Relaxed crystal structures

BaOsO3 (Pm-3m), relaxed in r2SCAN:
{"group": "Pm-3m", "cell": {"a": 4.027}, "sites": [["Ba", "1a", 0, 0, 0], ["Os", "1b", 0.5, 0.5, 0.5], ["O", "3c", 0, 0.5, 0.5]]}

RbBiO3 (Pm-3m), relaxed in r2SCAN:
{"group": "Pm-3m", "cell": {"a": 4.245}, "sites": [["Rb", "1a", 0, 0, 0], ["Bi", "1b", 0.5, 0.5, 0.5], ["O", "3c", 0, 0.5, 0.5]]}

NaReO3 (Pm-3m), relaxed in r2SCAN:
{"group": "Pm-3m", "cell": {"a": 3.841}, "sites": [["Na", "1a", 0, 0, 0], ["Re", "1b", 0.5, 0.5, 0.5], ["O", "3c", 0, 0.5, 0.5]]}

NaReO3 (Pm-3m), relaxed in PBEsol:
{"group": "Pm-3m", "cell": {"a": 3.837}, "sites": [["Na", "1a", 0, 0, 0], ["Re", "1b", 0.5, 0.5, 0.5], ["O", "3c", 0, 0.5, 0.5]]}

NaMoO3 (Pm-3m), relaxed in r2SCAN:
{"group": "Pm-3m", "cell": {"a": 3.866}, "sites": [["Na", "1a", 0, 0, 0], ["Mo", "1b", 0.5, 0.5, 0.5], ["O", "3c", 0, 0.5, 0.5]]}

AcCuO3 (Pm-3m), relaxed in r2SCAN:
{"group": "Pm-3m", "cell": {"a": 3.914}, "sites": [["Ac", "1a", 0, 0, 0], ["Cu", "1b", 0.5, 0.5, 0.5], ["O", "3c", 0, 0.5, 0.5]]}

AcCuO3 (Pm-3m), relaxed in PBEsol:
{"group": "Pm-3m", "cell": {"a": 3.889}, "sites": [["Ac", "1a", 0, 0, 0], ["Cu", "1b", 0.5, 0.5, 0.5], ["O", "3c", 0, 0.5, 0.5]]}

BaAgO3 (Pm-3m), relaxed in r2SCAN:
{"group": "Pm-3m", "cell": {"a": 4.124}, "sites": [["Ba", "1a", 0, 0, 0], ["Ag", "1b", 0.5, 0.5, 0.5], ["O", "3c", 0, 0.5, 0.5]]}

RbReO3 (Pm-3m), relaxed in PBEsol:
{"group": "Pm-3m", "cell": {"a": 3.921}, "sites": [["Rb", "1a", 0, 0, 0], ["Re", "1b", 0.5, 0.5, 0.5], ["O", "3c", 0, 0.5, 0.5]]}
